Relaxed crystal structures

Ba2Cu2USe5 (C2/m), relaxed in r2SCAN+rVV10:
{"group": "C2/m", "cell": {"a": 14.038, "b": 4.226, "c": 9.678, "beta": 116}, "sites": [["Ba", "4i", 0.1752, 0, 0.7003], ["Cu", "4i", 0.4478, 0, 0.7079], ["U", "2a", 0, 0, 0], ["Se", "2d", 0, 0.5, 0.5], ["Se", "4i", 0.1474, 0, 0.3107], ["Se", "4i", 0.3833, 0, 0.0624]]}

BaCu6P2 (P4/mmm), relaxed in r2SCAN+rVV10:
{"group": "P4/mmm", "cell": {"a": 4.028, "c": 8.74}, "sites": [["Ba", "1a", 0, 0, 0], ["Cu", "1b", 0, 0, 0.5], ["Cu", "1d", 0.5, 0.5, 0.5], ["Cu", "4i", 0, 0.5, 0.3315], ["P", "2h", 0.5, 0.5, 0.2089]]}

BaCu6Si2 (P4/mmm), relaxed in r2SCAN+rVV10:
{"group": "P4/mmm", "cell": {"a": 4.11, "c": 8.688}, "sites": [["Ba", "1a", 0, 0, 0], ["Cu", "1b", 0, 0, 0.5], ["Cu", "1d", 0.5, 0.5, 0.5], ["Cu", "4i", 0, 0.5, 0.3385], ["Si", "2h", 0.5, 0.5, 0.2128]]}

BaFeCu5P2 (P4/mmm), relaxed in r2SCAN+rVV10:
{"group": "P4/mmm", "cell": {"a": 4.115, "c": 8.534}, "sites": [["Ba", "1a", 0, 0, 0], ["Cu", "1b", 0, 0, 0.5], ["Fe", "1d", 0.5, 0.5, 0.5], ["Cu", "4i", 0, 0.5, 0.3352], ["P", "2h", 0.5, 0.5, 0.2153]]}

BaCu4As2 (R-3m), relaxed in r2SCAN+rVV10:
{"group": "R-3m", "cell": {"a": 4.167, "c": 24.578}, "sites": [["Ba", "3a", 0, 0, 0], ["Cu", "6c", 0, 0, 0.1444], ["Cu", "6c", 0, 0, 0.4444], ["As", "6c", 0, 0, 0.2431]]}

BaCu6P2 (I4/mmm), relaxed in r2SCAN+rVV10:
{"group": "I4/mmm", "cell": {"a": 4.006, "c": 17.58}, "sites": [["Ba", "2a", 0, 0, 0], ["Cu", "4e", 0, 0, 0.2521], ["Cu", "8g", 0, 0.5, 0.1648], ["P", "4e", 0, 0, 0.3978]]}

BaFeCu5As2 (P4/mmm), relaxed in r2SCAN+rVV10:
{"group": "P4/mmm", "cell": {"a": 4.199, "c": 8.664}, "sites": [["Ba", "1a", 0, 0, 0], ["Cu", "1b", 0, 0, 0.5], ["Fe", "1d", 0.5, 0.5, 0.5], ["Cu", "4i", 0, 0.5, 0.345], ["As", "2h", 0.5, 0.5, 0.2067]]}

BaFe2Cu4As2 (P4/mmm), relaxed in r2SCAN+rVV10:
{"group": "P4/mmm", "cell": {"a": 3.936, "c": 9.668}, "sites": [["Ba", "1a", 0, 0, 0], ["Fe", "1b", 0, 0, 0.5], ["Fe", "1d", 0.5, 0.5, 0.5], ["Cu", "4i", 0, 0.5, 0.3319], ["As", "2h", 0.5, 0.5, 0.1935]]}

BaFeCu5Sb2 (P4/mmm), relaxed in r2SCAN+rVV10:
{"group": "P4/mmm", "cell": {"a": 4.323, "c": 9.213}, "sites": [["Ba", "1a", 0, 0, 0], ["Cu", "1b", 0, 0, 0.5], ["Fe", "1d", 0.5, 0.5, 0.5], ["Cu", "4i", 0, 0.5, 0.3611], ["Sb", "2h", 0.5, 0.5, 0.2056]]}

BaFeCu5As2 (Pmm2), relaxed in r2SCAN+rVV10:
{"group": "Pmm2", "cell": {"a": 4.197, "b": 8.608, "c": 4.234}, "sites": [["Ba", "1a", 0, 0, 0], ["Cu", "1b", 0, 0.5, 0.0566], ["Cu", "2g", 0, 0.3455, 0.5574], ["Fe", "1d", 0.5, 0.5, 0.4718], ["Cu", "2h", 0.5, 0.3468, -0.0262], ["As", "2h", 0.5, 0.2086, 0.4762]]}

BaCu6SiP (P4mm), relaxed in r2SCAN+rVV10:
{"group": "P4mm", "cell": {"a": 4.065, "c": 8.755}, "sites": [["Ba", "1a", 0, 0, 0], ["Cu", "1a", 0, 0, 0.492], ["Cu", "1b", 0.5, 0.5, 0.4894], ["Cu", "2c", 0.5, 0, 0.3259], ["Cu", "2c", 0.5, 0, 0.6534], ["P", "1b", 0.5, 0.5, 0.2038], ["Si", "1b", 0.5, 0.5, 0.7787]]}
